Relaxed structures from a DFT study of an O vacancy near the interface of amorphous HfO2 on amorphous InGaZn4O7

They can include metastable forms and reference structures, such as a clean host or a free molecule. Learned potentials proposed many of the starting structures, and made any amorphous part.

A periodic cell (Ga11Hf40In11O156Zn44, charge +2), relaxed in r2SCAN:
262
Lattice="11 0 0 0 11 0 0 0 26.5684" pbc="T T T"
O 4.293 8.755 0.21
O 0.017 7.07 0.397
O 3.029 6.546 0.698
O 9.735 9.467 0.768
O 6.749 8.981 0.906
In 1.435 2.479 0.981
Zn 7.4 7.137 1.063
Zn 0.091 10.81 1.119
O 1.893 10.029 1.22
O 6.214 5.607 1.306
Zn 5.941 1.871 1.51
O 5.225 0.044 1.588
O 1.279 4.465 1.553
Zn 2.853 8.386 1.552
In 8.008 10.494 1.578
Zn 4.463 6.032 2.002
O 10.837 1.538 2.119
Zn 10.202 7.834 2.081
Zn 3.341 0.071 2.152
O 7.818 1.433 2.293
O 2.628 1.836 2.562
O 5.387 3.327 2.607
Zn 5.577 9.107 2.566
O 8.906 4.131 2.687
Zn 6.935 4.43 2.705
O 8.464 7.258 2.727
Ga 9.278 2.368 2.843
O 4.246 7.814 2.917
Zn 1.477 5.201 3.29
O 3.456 5.433 3.624
O 0.114 6.556 3.593
O 7.074 9.958 3.57
Zn 0.978 1.859 3.811
In 3.741 3.236 3.787
O 10.271 9.223 3.847
O 3.982 10.562 3.989
In 9.053 5.736 4.121
Zn 5.785 0.23 4.372
O 1.726 3.547 4.48
O 2.183 8.37 4.535
Zn 8.259 8.745 4.494
O 9.946 1.894 4.567
O 7.109 4.892 4.635
Ga 3.608 7.039 4.651
Ga 0.387 7.998 4.733
Zn 10.153 10.953 4.741
O 5.046 2.049 5.025
O 1.269 0.296 5.12
Ga 2.742 10.032 5.176
Zn 6.381 3.362 5.469
O 8.298 7.212 5.65
O 5.061 7.378 5.728
O 10.07 4.981 5.856
Zn 1.058 4.7 5.966
Zn 9.56 3.097 6.146
Zn 6.54 6.144 6.107
O 8.89 10.363 6.092
O 2.403 6.113 6.251
O 6.017 10.839 6.367
O 0.093 7.946 6.542
Ga 1.178 1.353 6.677
O 7.771 2.417 6.738
Zn 5.385 8.984 6.745
Zn 4.682 1.299 6.765
Ga 7.698 0.495 6.933
O 0.461 3.004 6.944
O 5.346 4.482 6.864
O 3.303 9.483 6.878
In 9.476 6.58 7.325
O 2.857 1.121 7.406
Zn 10.213 9.561 7.377
Zn 3.725 5.299 7.48
Zn 1.993 7.667 7.538
O 0.072 0.309 7.714
O 7.625 5.526 7.941
O 6.364 8.336 8.347
In 6.586 3.638 8.405
O 5.237 2.002 8.5
Ga 2.671 10.447 8.465
O 7.716 0.258 8.744
Zn 0.639 3.874 8.746
O 10.686 5.563 8.737
O 3.489 6.889 8.836
O 9.417 8.375 8.75
O 1.45 9.084 8.818
O 2.605 4.135 8.867
Zn 3.319 2.346 9.204
Zn 4.64 8.342 9.432
Ga 0.231 0.905 9.46
Zn 5.75 0.527 9.614
In 6.735 6.441 9.59
O 4.2 10.232 9.589
O 2.038 0.75 9.834
O 10.673 2.579 9.826
In 7.725 9.331 9.794
O 5.339 4.879 10.01
In 10.963 8.914 10.317
Zn 8.266 1.336 10.425
O 7.367 3.103 10.398
In 3.275 5.492 10.428
O 10.11 10.844 10.402
Ga 10.275 5.897 10.475
O 6.039 7.965 10.85
O 8.418 6.099 10.871
O 4.067 2.073 11.032
O 0.543 7.082 11.092
O 6.897 10.954 11.085
Zn 5.567 3.331 11.331
O 8.93 8.842 11.513
In 3.324 10.953 11.513
Zn 8.4 4.25 11.637
O 10.396 4.53 11.732
Zn 10.764 2.611 11.781
O 1.58 9.757 11.935
O 2.264 4.554 12.053
O 3.692 6.842 12.11
Zn 2.046 7.915 12.223
O 9.082 1.566 12.288
Zn 9.418 10.595 12.261
Zn 2.735 2.641 12.394
Zn 8.267 7.354 12.534
Ga 5.158 7.906 12.543
O 4.684 9.689 12.6
Zn 6.37 10.723 12.922
O 1.012 1.794 12.978
O 5.124 3.963 13.142
Zn 0.553 5.416 13.074
O 3.673 0.906 13.44
O 6.518 7.004 13.428
Zn 3.491 5.123 13.528
O 8.149 4.066 13.569
Zn 1.054 10.809 13.665
O 6.528 1.562 13.755
Ga 8.25 2.228 13.841
O 9.534 6.61 13.837
O 1.357 7.082 13.832
O 10.191 9.946 13.921
Zn 6.433 5.046 13.989
Zn 10.693 8.08 14.323
O 7.103 9.589 14.326
O 2.94 3.18 14.443
Hf 4.798 2.184 14.629
O 10.922 4.22 14.64
Zn 4.065 10.207 14.59
O 4.473 8.165 14.78
O 2.179 9.671 14.903
Hf 1.109 2.634 14.976
O 9.268 1.498 15.188
Hf 9.234 5.205 15.28
O 3.156 5.71 15.35
Hf 8.707 10.292 15.383
Hf 2.566 7.651 15.471
Hf 6.469 7.807 15.545
O 0.912 0.782 15.578
O 7.218 5.851 15.61
O 4.742 0.646 15.988
O 5.161 3.692 16.011
O 8.48 8.28 16.026
O 0.587 8.025 16.178
O 8.168 3.745 16.267
O 7.539 0.423 16.624
O 1.844 3.169 16.825
O 10.127 10.013 16.778
Hf 1.22 10.206 16.801
Hf 3.407 4.477 16.941
O 5.843 9.078 17.015
O 9.757 5.968 17.062
O 5.395 6.533 17.078
Hf 8.721 2.071 17.221
O 2.821 8.704 17.256
Hf 6.594 4.702 17.41
Hf 10.031 7.946 17.465
Hf 5.793 0.019 17.621
O 10.318 3.481 18.008
O 1.881 0.558 18.079
O 2.856 6.052 18.082
Hf 4.409 7.867 18.249
O 10.078 1.064 18.411
O 7.237 2.787 18.387
Hf 0.916 2.188 18.547
O 4.842 4.233 18.473
O 7.743 5.7 18.811
O 8.515 8.571 18.753
O 0.103 9.381 18.855
O 4.668 9.849 18.945
O 7.384 0.212 19.103
Hf 9.649 5.042 19.117
O 0.249 6.741 19.082
O 4.979 1.482 19.188
O 2.307 3.659 19.271
Hf 9.208 10.472 19.406
O 5.743 7.401 19.823
Hf 1.888 5.611 19.867
Hf 4.184 3.206 20.074
O 3.064 7.599 20.099
Hf 1.239 8.593 20.238
Hf 7.742 7.627 20.322
Hf 7.233 1.934 20.392
O 8.765 3.461 20.352
Hf 4.292 10.971 20.487
O 0.718 1.782 20.574
O 2.325 10.28 20.604
O 0.09 4.578 20.69
O 9.149 6.368 20.927
O 9.077 0.828 20.986
O 5.921 3.437 21.072
O 3.482 5.103 21.145
O 8.802 9.294 21.125
O 3.357 1.649 21.326
O 6.068 0.505 21.444
Hf 10.107 2.561 21.514
Hf 4.709 7.43 21.572
O 1.088 6.822 21.679
O 0.339 9.29 21.9
O 4.586 9.446 21.863
Hf 1.742 0.627 22.07
O 6.718 8.137 22.168
Hf 10.358 5.729 22.375
O 7.776 2.494 22.622
O 5.65 5.922 22.615
Hf 9.645 10.105 22.83
Hf 6.618 4.125 22.922
O 10.887 1.079 22.954
Hf 6.176 10.186 22.951
O 10.246 3.834 23.113
O 1.772 3.764 23.17
Hf 3.281 4.933 23.201
O 3.357 7.238 23.181
O 2.309 10.009 23.339
O 8.243 5.561 23.353
Hf 1.453 8.146 23.38
O 7.995 10.981 23.505
O 4.701 3.555 23.684
O 8.733 8.515 23.849
O 2.255 1.314 23.996
O 10.916 6.88 24.084
Hf 7.105 7.161 24.076
O 5.55 0.62 24.311
Hf 0.581 2.608 24.508
O 10.94 9.636 24.524
O 5.756 8.849 24.574
Hf 7.724 1.605 24.703
O 7.222 3.672 24.927
Zn 9.138 4.243 24.884
Hf 3.996 2.092 25.008
O 9.534 2.127 25.046
O 2.624 5.71 24.956
O 5.585 6.199 25.218
O 2.106 8.42 25.302
Hf 1.927 10.524 25.302
Hf 3.908 7.327 25.451
Hf 9.918 8.128 25.544
O 10.95 4.271 25.641
O 2.371 3.104 25.808
O 8.245 7.023 25.84
O 3.664 0.28 25.978
O 0.737 0.984 26.122
Zn 5.949 4.523 26.249
Hf 5.51 10.268 26.192
O 7.304 0.386 26.29
O 5.238 2.703 26.417
Hf 1.259 5.576 26.475

A periodic cell (Ga11Hf40In11O156Zn44, charge +2), relaxed in HSE06:
262
Lattice="11 0 0 0 11 0 0 0 26.5684" pbc="T T T"
O 4.354 8.645 0.133
O 0.014 7.041 0.436
O 3.037 6.433 0.625
O 9.744 9.449 0.821
O 6.75 8.961 0.938
In 1.471 2.459 0.962
Zn 7.389 7.115 1.069
Zn 0.125 10.779 1.116
O 1.921 9.988 1.223
O 6.208 5.574 1.301
Zn 2.882 8.336 1.444
Zn 5.928 1.832 1.495
O 1.265 4.434 1.525
O 5.211 0.004 1.563
In 8.005 10.477 1.557
Zn 4.456 6.009 1.991
O 10.867 1.531 2.101
Zn 10.2 7.827 2.115
Zn 3.34 0.044 2.156
O 7.846 1.412 2.244
O 2.643 1.824 2.546
O 5.409 3.274 2.631
Zn 5.56 9.114 2.573
O 8.909 4.106 2.697
Zn 6.937 4.405 2.707
O 8.463 7.223 2.749
Ga 9.296 2.345 2.81
O 4.218 7.8 2.876
Zn 1.48 5.174 3.257
O 3.459 5.418 3.618
O 0.121 6.529 3.619
O 7.072 9.95 3.575
Zn 0.986 1.845 3.799
In 3.747 3.216 3.775
O 10.274 9.192 3.881
O 3.986 10.539 4
In 9.058 5.699 4.13
Zn 5.78 0.212 4.403
Zn 8.254 8.674 4.42
O 9.948 1.877 4.542
O 1.74 3.533 4.463
O 7.112 4.876 4.633
Ga 3.609 7.036 4.625
O 2.183 8.354 4.574
Zn 10.138 10.937 4.746
Ga 0.392 7.968 4.758
O 5.027 2.057 5.045
O 1.281 0.295 5.127
Ga 2.741 10.021 5.186
Zn 6.374 3.361 5.492
O 8.303 7.189 5.652
O 5.064 7.392 5.689
O 10.069 4.965 5.861
Zn 1.062 4.679 5.951
Zn 9.567 3.073 6.129
Zn 6.534 6.143 6.083
O 8.9 10.403 6.126
O 2.4 6.094 6.261
O 6.017 10.847 6.388
O 0.084 7.931 6.562
Ga 1.188 1.339 6.685
Zn 5.376 8.979 6.75
Zn 4.679 1.306 6.784
O 7.77 2.421 6.751
O 0.467 2.986 6.943
O 5.359 4.504 6.884
O 3.3 9.492 6.893
Ga 7.692 0.507 6.951
In 9.47 6.566 7.323
O 2.858 1.119 7.425
Zn 10.192 9.556 7.375
Zn 3.716 5.297 7.498
Zn 1.991 7.658 7.549
O 0.116 0.281 7.736
O 7.632 5.529 7.972
In 6.581 3.658 8.418
O 6.351 8.342 8.363
O 5.242 2.024 8.513
Ga 2.66 10.449 8.482
Zn 0.632 3.882 8.743
O 10.672 5.572 8.748
O 7.705 0.261 8.759
O 9.399 8.378 8.757
O 2.602 4.144 8.895
O 3.487 6.889 8.855
O 1.465 9.072 8.851
Zn 3.318 2.352 9.216
Zn 4.629 8.352 9.444
Ga 0.242 0.906 9.469
Zn 5.735 0.525 9.608
In 6.733 6.455 9.592
O 4.188 10.242 9.608
O 2.043 0.755 9.849
O 10.693 2.578 9.832
In 7.713 9.342 9.797
O 5.337 4.907 10.021
In 10.937 8.919 10.293
Zn 8.232 1.36 10.432
O 7.353 3.132 10.405
In 3.284 5.503 10.443
O 10.125 10.842 10.403
Ga 10.257 5.92 10.477
O 6.043 7.972 10.848
O 8.406 6.12 10.879
O 4.055 2.093 11.049
O 0.496 7.119 11.112
O 6.888 10.968 11.086
Zn 5.55 3.357 11.345
O 8.902 8.86 11.507
In 3.311 10.977 11.53
Zn 8.397 4.276 11.642
O 10.391 4.554 11.73
Zn 10.758 2.633 11.784
O 1.582 9.803 11.975
O 2.267 4.601 12.07
O 3.678 6.885 12.098
Zn 2.031 7.951 12.217
Zn 9.409 10.612 12.238
O 9.069 1.598 12.276
Zn 2.733 2.683 12.406
Zn 8.25 7.371 12.541
Ga 5.149 7.931 12.518
O 4.662 9.703 12.604
Zn 6.324 10.767 12.915
O 1.01 1.846 13.002
Zn 0.53 5.462 13.079
O 5.119 4.013 13.154
O 3.685 0.933 13.45
O 6.482 7.04 13.445
O 8.15 4.107 13.58
Zn 3.477 5.159 13.566
O 6.512 1.607 13.74
Zn 1.033 10.862 13.688
Ga 8.23 2.271 13.816
O 1.344 7.136 13.837
O 9.524 6.645 13.858
O 10.16 9.999 13.915
Zn 6.441 5.074 14.017
Zn 10.678 8.136 14.299
O 7.053 9.632 14.331
O 2.95 3.215 14.441
Hf 4.795 2.226 14.641
Zn 4.044 10.248 14.611
O 10.921 4.268 14.664
O 4.429 8.211 14.822
Hf 1.121 2.694 14.993
O 2.154 9.743 14.962
O 9.214 1.53 15.169
Hf 9.248 5.259 15.324
O 3.107 5.765 15.396
Hf 8.651 10.371 15.352
Hf 2.523 7.714 15.49
Hf 6.421 7.842 15.542
O 0.86 0.861 15.61
O 7.234 5.904 15.631
O 4.736 0.69 15.995
O 5.166 3.752 16.008
O 8.443 8.332 16
O 0.54 8.097 16.17
O 8.185 3.8 16.285
O 7.496 0.482 16.61
O 10.053 10.083 16.748
O 1.864 3.236 16.834
Hf 1.163 10.264 16.819
Hf 3.427 4.548 16.984
O 5.817 9.087 17.033
O 9.8 6.034 17.117
O 5.377 6.543 17.072
Hf 8.718 2.101 17.21
O 2.757 8.685 17.323
Hf 6.606 4.735 17.418
Hf 9.929 8.037 17.392
Hf 5.767 0.039 17.63
O 10.315 3.517 18.021
O 1.889 0.597 18.073
O 2.927 6.077 18.199
Hf 4.403 7.861 18.267
O 10.093 1.1 18.366
O 7.264 2.829 18.393
Hf 0.928 2.23 18.535
O 4.881 4.238 18.469
O 8.498 8.595 18.747
O 7.741 5.747 18.838
O 0.089 9.448 18.776
O 4.612 9.854 18.938
O 7.373 0.225 19.065
O 4.988 1.466 19.171
Hf 9.616 5.017 19.19
O 2.336 3.666 19.285
O 0.413 6.832 19.348
Hf 9.2 10.519 19.37
O 5.747 7.441 19.823
Hf 1.928 5.583 19.982
Hf 4.228 3.208 20.064
Hf 1.258 8.644 20.133
O 3.029 7.579 20.27
Hf 7.768 7.628 20.32
Hf 7.242 1.938 20.385
O 8.751 3.503 20.383
Hf 4.288 10.963 20.493
O 0.736 1.803 20.555
O 2.262 10.359 20.65
O 0.052 4.539 20.684
O 9.055 0.914 20.88
O 9.166 6.373 20.967
O 5.939 3.422 21.085
O 8.903 9.33 21.074
O 3.606 5.023 21.156
O 3.437 1.674 21.328
O 6.084 0.489 21.4
Hf 10.124 2.562 21.498
Hf 4.771 7.431 21.609
O 0.318 8.71 21.881
O 4.593 9.458 21.874
Hf 1.795 0.75 22.082
O 1.387 6.17 22.139
O 6.782 8.223 22.13
Hf 10.334 5.681 22.457
O 5.912 5.988 22.533
O 7.747 2.472 22.633
Hf 9.745 9.955 22.845
O 10.881 0.978 22.893
Hf 6.229 10.182 22.91
O 1.718 3.373 23.021
Hf 6.55 4.099 22.954
O 10.255 3.788 23.127
Hf 2.961 4.81 23.098
O 3.541 7.241 23.261
O 2.137 9.94 23.256
Hf 1.556 7.945 23.416
O 8.09 10.893 23.447
O 8.313 5.49 23.461
O 4.602 3.615 23.663
O 8.826 8.4 23.794
O 2.28 1.203 24.049
Hf 7.151 7.143 24.039
O 10.929 6.816 24.189
O 5.62 0.647 24.266
O 5.896 8.864 24.545
Hf 7.734 1.527 24.638
Hf 0.54 2.487 24.552
O 10.926 9.605 24.588
O 2.48 5.703 24.843
O 7.185 3.566 24.936
Zn 9.114 4.169 24.885
Hf 4.015 2.065 24.98
O 9.541 2.057 25.036
O 5.636 6.139 25.167
Hf 1.936 10.461 25.241
O 2.16 8.38 25.298
Hf 3.936 7.193 25.421
Hf 9.931 8.087 25.57
O 10.938 4.178 25.651
O 2.357 3.072 25.758
O 3.709 0.196 25.9
O 8.23 7.055 25.854
O 0.765 0.935 26.124
Zn 5.952 4.477 26.245
Hf 5.535 10.207 26.168
O 7.313 0.333 26.255
O 5.162 2.687 26.44
Hf 1.204 5.54 26.444

A periodic cell (Ga11Hf40In11O156Zn44), relaxed in HSE06:
262
Lattice="11 0 0 0 11 0 0 0 26.5684" pbc="T T T"
O 4.378 8.591 0.165
O 10.957 7.121 0.522
O 2.953 6.465 0.638
In 1.462 2.506 0.863
O 6.755 8.969 0.942
O 9.717 9.501 0.851
Zn 7.345 7.104 1.088
Zn 0.175 10.772 1.053
O 6.167 5.549 1.305
Zn 5.901 1.8 1.437
Zn 2.848 8.349 1.44
O 1.275 4.472 1.459
In 7.99 10.505 1.55
O 5.155 10.985 1.54
O 1.853 9.944 1.552
O 10.866 1.575 2.024
Zn 4.418 6.029 1.965
Zn 3.31 0.058 2.192
Zn 10.171 7.912 2.153
O 7.824 1.429 2.258
O 2.625 1.869 2.482
Zn 5.537 9.143 2.536
O 5.405 3.232 2.609
O 8.892 4.115 2.689
Zn 6.914 4.383 2.701
Ga 9.301 2.356 2.762
O 8.437 7.234 2.772
O 4.231 7.803 2.887
Zn 1.474 5.172 3.203
O 3.453 5.421 3.614
O 7.057 9.963 3.578
Zn 0.983 1.847 3.729
In 3.735 3.216 3.742
O 0.116 6.504 3.656
O 10.257 9.17 3.912
O 3.989 10.573 4.036
In 9.048 5.698 4.123
Zn 5.786 0.227 4.407
O 1.725 3.533 4.435
Zn 8.219 8.655 4.398
O 9.954 1.876 4.5
O 7.094 4.881 4.626
Ga 3.628 7.051 4.601
O 2.188 8.345 4.609
Zn 10.133 10.937 4.727
Ga 0.397 7.951 4.77
O 5.014 2.078 5.047
O 1.276 0.305 5.107
Ga 2.733 10.027 5.187
Zn 6.363 3.371 5.497
O 8.284 7.191 5.663
O 5.052 7.391 5.71
Zn 1.047 4.683 5.918
O 10.046 4.958 5.86
Zn 9.567 3.061 6.099
Zn 6.529 6.148 6.088
O 8.911 10.434 6.133
O 2.376 6.08 6.29
O 6.017 10.857 6.395
O 0.076 7.933 6.573
Ga 1.189 1.343 6.664
O 7.77 2.428 6.745
Zn 4.674 1.312 6.78
Zn 5.361 8.987 6.766
O 0.464 2.987 6.929
O 5.361 4.516 6.899
O 3.301 9.508 6.899
Ga 7.689 0.517 6.958
In 9.464 6.57 7.321
O 2.856 1.131 7.418
Zn 10.188 9.566 7.374
Zn 3.71 5.302 7.505
Zn 1.987 7.652 7.56
O 0.134 0.283 7.734
O 7.634 5.536 7.988
In 6.583 3.668 8.43
O 6.345 8.35 8.37
O 5.245 2.031 8.511
Ga 2.665 10.457 8.485
Zn 0.645 3.89 8.727
O 10.681 5.577 8.731
O 7.704 0.267 8.765
O 9.394 8.392 8.758
O 2.612 4.152 8.914
O 3.501 6.896 8.863
O 1.47 9.079 8.852
Zn 3.325 2.359 9.22
Ga 0.258 0.919 9.464
Zn 4.634 8.358 9.484
Zn 5.744 0.542 9.623
In 6.741 6.471 9.609
O 4.196 10.254 9.611
O 2.057 0.772 9.846
O 10.7 2.59 9.821
In 7.706 9.35 9.813
O 5.358 4.909 10.038
In 10.938 8.94 10.295
Zn 8.255 1.355 10.449
O 7.364 3.125 10.402
O 10.132 10.872 10.408
In 3.31 5.52 10.465
Ga 10.276 5.927 10.462
O 8.429 6.124 10.871
O 6.071 7.996 10.866
O 4.075 2.099 11.051
O 0.511 7.13 11.085
O 6.902 10.987 11.099
Zn 5.568 3.36 11.37
O 8.936 8.876 11.496
In 3.336 10.989 11.546
Zn 8.424 4.271 11.622
O 10.419 4.556 11.704
Zn 10.759 2.629 11.782
O 1.601 9.815 11.944
O 2.299 4.623 12.086
O 3.705 6.945 12.051
Zn 2.044 7.964 12.19
O 9.077 1.595 12.302
Zn 9.434 10.617 12.265
Zn 2.739 2.685 12.397
Zn 8.303 7.389 12.538
Ga 5.163 7.962 12.575
O 4.718 9.749 12.597
O 1.021 1.831 12.971
Zn 6.374 10.8 12.954
Zn 0.534 5.471 13.074
O 5.127 4.028 13.172
O 6.547 7.05 13.419
O 3.716 0.943 13.466
O 8.164 4.098 13.541
Zn 3.454 5.101 13.657
Zn 1.058 10.856 13.69
O 6.53 1.636 13.784
O 9.572 6.639 13.84
O 1.389 7.131 13.807
Ga 8.262 2.271 13.871
O 10.211 9.967 13.91
Zn 6.473 5.1 13.961
O 7.168 9.621 14.302
O 2.936 3.201 14.393
Zn 10.725 8.107 14.371
O 10.924 4.248 14.617
Zn 4.081 10.271 14.621
Hf 4.795 2.248 14.684
O 4.511 8.201 14.727
O 2.193 9.733 14.909
Hf 1.121 2.678 14.984
O 9.312 1.53 15.181
Hf 9.254 5.235 15.299
Hf 2.586 7.724 15.44
Hf 8.755 10.316 15.402
O 3.085 5.761 15.471
Hf 6.521 7.852 15.525
O 0.954 0.834 15.59
O 7.251 5.888 15.592
O 4.776 0.702 16.018
O 8.506 8.318 16.048
O 5.072 3.772 16.052
O 8.171 3.748 16.21
O 0.646 8.007 16.195
O 7.552 0.468 16.56
O 10.213 9.998 16.73
O 1.841 3.283 16.8
Hf 1.276 10.263 16.853
O 9.786 6.008 17.05
O 5.409 6.592 17.018
O 5.88 9.122 16.995
Hf 3.374 4.627 17.149
Hf 8.741 2.082 17.225
O 2.899 8.776 17.207
Hf 6.607 4.718 17.373
Hf 10.091 7.972 17.503
Hf 5.858 0.085 17.662
O 10.271 3.523 18.017
O 1.913 0.673 18.066
Hf 4.497 7.947 18.18
O 10.155 1.069 18.317
O 7.25 2.851 18.331
O 2.986 6.251 18.336
Hf 0.907 2.296 18.507
O 4.898 4.292 18.501
O 7.709 5.783 18.733
O 8.628 8.629 18.8
O 0.212 9.379 18.819
O 7.495 0.277 19.024
O 4.738 9.894 18.965
O 5.093 1.502 19.196
O 2.329 3.825 19.186
Hf 9.595 5.094 19.156
O 0.178 6.681 19.173
Hf 9.366 10.536 19.51
O 5.637 7.445 19.841
Hf 4.208 3.266 20.094
Hf 1.819 5.711 20.051
Hf 7.245 1.956 20.329
Hf 7.689 7.688 20.295
O 8.685 3.562 20.353
Hf 4.359 0.018 20.53
O 0.646 1.997 20.518
Hf 1.102 8.939 20.512
O 2.378 10.434 20.527
O 10.944 4.654 20.745
O 2.71 7.585 20.669
O 9.034 1.02 20.88
O 8.977 6.372 20.946
O 5.926 3.411 21.104
O 3.377 1.716 21.197
O 3.552 4.992 21.19
O 8.623 9.395 21.166
O 6.156 0.504 21.428
Hf 10.018 2.706 21.558
Hf 4.695 7.426 21.665
Hf 1.611 0.785 21.872
O 4.62 9.484 21.907
O 10.968 8.04 22.065
O 6.71 8.13 22.154
O 1.377 5.936 22.308
Hf 10.224 5.869 22.46
O 5.837 5.939 22.57
O 7.838 2.522 22.651
Hf 9.894 9.915 22.742
Hf 6.404 10.117 22.85
O 10.842 1.093 22.94
O 1.733 9.714 22.95
O 1.714 3.225 22.963
Hf 6.54 4.084 22.964
Hf 2.92 4.681 23.123
O 10.285 3.912 23.19
O 3.57 7.213 23.343
Hf 1.543 7.713 23.443
O 8.282 5.476 23.468
O 8.21 10.861 23.491
O 4.611 3.515 23.639
O 2.376 1.007 23.811
O 8.845 8.272 23.768
Hf 7.135 7.112 24.054
O 5.677 0.582 24.235
Hf 0.527 2.458 24.503
O 10.969 6.716 24.461
O 5.947 8.859 24.545
Hf 7.768 1.488 24.627
O 10.833 9.648 24.671
Hf 4.037 1.916 24.885
Zn 9.128 4.135 24.882
O 2.462 5.667 24.858
O 7.178 3.54 24.951
Hf 1.842 10.424 24.967
O 9.542 2.066 25.092
O 5.612 6.098 25.206
O 2.192 8.417 25.249
Hf 3.929 7.153 25.454
O 2.376 2.917 25.61
Hf 9.86 8.111 25.595
O 10.97 4.097 25.726
O 3.648 0.043 25.788
O 8.181 7.043 25.892
O 0.822 0.867 26.048
Hf 5.515 10.171 26.127
Zn 5.916 4.41 26.239
O 7.269 0.356 26.279
O 5.107 2.613 26.39
Hf 1.089 5.636 26.389
